Relaxed surfaces of In2TeSi (I-42d)

Miller indices refer to the conventional cell with roughly a = 6.3 Å, c = 12.6 Å. A slab's termination, or an adsorbate's site, needn't be the most stable one. Unless it was free, the lattice is the bulk crystal's, which may come from another functional.

A (110) slab (12 In, 6 Si and 6 Te atoms), relaxed in r2SCAN+rVV10:
24
Lattice="7.7395 0 0 -2.5907 7.293 0 0 0 25.9338" pbc="T T F"
Si 0.221 0.005 6.901
Te 2.511 3.586 7.317
In 3.156 6.312 7.777
In -0.056 2.314 8.026
In -1.475 6.258 9.148
Te 3.792 0.058 9.615
Si 6.327 3.725 9.676
In 3.858 2.982 9.803
Te 7.679 0.072 11.728
In 0.002 3.023 11.733
Si 2.485 3.704 11.857
In 2.404 6.264 12.09
In 3.699 2.618 13.844
Si 3.781 0.057 14.077
Te 6.383 3.719 14.206
In -1.294 6.67 14.201
In 2.562 6.629 16.131
Si 7.622 0.079 16.258
Te 2.497 3.705 16.318
In -0.18 2.611 16.786
In -1.352 5.96 17.908
In 4.451 2.665 18.157
Te 1.215 7.233 18.617
Si -1.075 3.651 19.033

A (102) slab (20 In, 10 Si and 10 Te atoms), relaxed in r2SCAN+rVV10:
40
Lattice="6.3126 0 0 0 17.8689 0 0 0 23.7094" pbc="T T F"
Si 0.159 9.054 6.909
Si 0.338 4.529 6.984
Te 0.021 0.012 7.3
Te 6.269 13.377 7.264
In 5.437 6.79 7.617
In 5.157 2.623 7.804
In 4.923 10.804 7.967
In 4.835 15.618 8.092
In 1.403 9.138 9.209
In 1.107 4.566 9.503
Te 3.082 6.729 9.484
Si 2.996 11.134 9.612
In 1.704 13.351 9.575
Te 3.018 2.251 9.676
Si 2.929 15.612 9.754
In 1.429 17.696 9.857
Si 6.201 4.504 11.79
Te 6.201 8.952 11.821
In 4.578 15.828 11.761
In 4.966 2.241 11.855
In 4.578 6.522 11.948
In 4.277 11.175 11.855
Te 6.201 13.398 11.888
Si 6.201 17.846 11.919
In 1.429 4.655 13.852
Te 3.018 2.23 14.034
Si 2.929 6.738 13.955
In 1.704 8.999 14.135
Si 2.996 11.217 14.097
Te 3.082 15.621 14.225
In 1.107 17.784 14.206
In 1.403 13.213 14.501
In 4.835 6.732 15.618
In 4.923 11.546 15.742
In 5.157 1.858 15.906
In 5.437 15.561 16.093
Te 0.021 4.47 16.41
Te 6.269 8.973 16.446
Si 0.338 17.821 16.726
Si 0.159 13.296 16.8

A (211) slab (16 In, 8 Si and 8 Te atoms), relaxed in r2SCAN+rVV10 with the first 13 atoms held:
32
Lattice="7.7395 0 0 0.0163 11.8152 0 0 0 24.7484" pbc="T T F"
In 5.303 10.726 10.404
Te 6.46 5.909 10.614
In 3.757 6.836 11.227
Te 5.165 1.69 11.303
In 2.461 2.78 11.513
Si 3.886 9.286 11.992
In 1.433 10.047 12.068
Si 2.591 5.066 12.681
In 0.138 5.664 13.159
Te 1.295 0.847 13.369
In 6.331 1.773 13.982
Te 0.016 8.442 14.058
In 5.052 9.533 14.268
Si 4.957 2.468 6.998
Te 4.182 0.004 7.786
In 3.001 3.813 8.052
Te 2.893 6.703 8.374
In 1.55 0.225 8.798
In 6.329 3.213 9.135
Si 1.097 2.666 9.296
In 0.492 7.732 9.354
Si 0.067 10.205 9.824
Si 6.495 4.246 14.85
In 4.017 5.013 14.87
Si 5.03 0.042 15.433
In 2.514 0.494 16.147
Te 4.167 7.582 16.187
In 0.521 5.297 16.533
In 1.399 8.2 16.715
Te 2.659 3.39 16.906
In 6.984 11.216 16.94
Si 1.447 10.602 17.963

A (101) slab (24 In, 12 Si and 12 Te atoms), relaxed in r2SCAN+rVV10:
48
Lattice="6.3126 0 0 0 14.1333 0 0 0 31.2839" pbc="T T F"
Te 0.096 9.919 7.683
In 5.583 12.803 7.945
Te 2.124 3.672 8.264
In 5.353 7.585 8.949
In 1.395 0.585 9.008
Si 3.189 12.818 9.128
Si 0.247 5.205 9.387
In 2.084 10.514 9.644
In 4.608 3.525 9.977
Si 3.343 8.367 10.532
Si 5.978 1.408 10.716
In 1.698 6.44 11.192
In 4.537 13.477 11.26
Te 0.065 11.284 11.994
Te 3.142 4.235 12.338
In 1.097 2.17 12.735
In 4.421 9.256 12.733
Te 0.002 7.119 13.473
Te 3 0.035 13.594
In 1.454 11.854 14.487
In 4.844 4.884 14.62
Si 3.112 9.928 14.877
Si 6.292 2.795 14.951
In 1.842 7.816 15.622
In 4.998 0.688 15.662
Si 3.135 5.708 16.333
Si 6.268 12.708 16.406
In 1.687 3.62 16.664
In 4.611 10.783 16.797
Te 6.156 8.468 17.689
Te 3.159 1.384 17.811
In 4.254 6.334 18.549
In 1.265 13.381 18.551
Te 6.299 4.269 18.946
Te 3.221 11.353 19.29
In 1.381 9.16 20.024
In 4.854 2.063 20.092
Si 2.822 7.095 20.568
Si 0.187 0.137 20.752
In 1.452 4.979 21.307
In 5.241 12.123 21.64
Si 3.403 3.298 21.897
Si 0.033 9.819 22.155
In 2.197 0.918 22.335
In 4.551 7.918 22.276
Te 5.28 4.832 23.02
In 2.427 9.834 23.339
Te 3.252 12.718 23.6
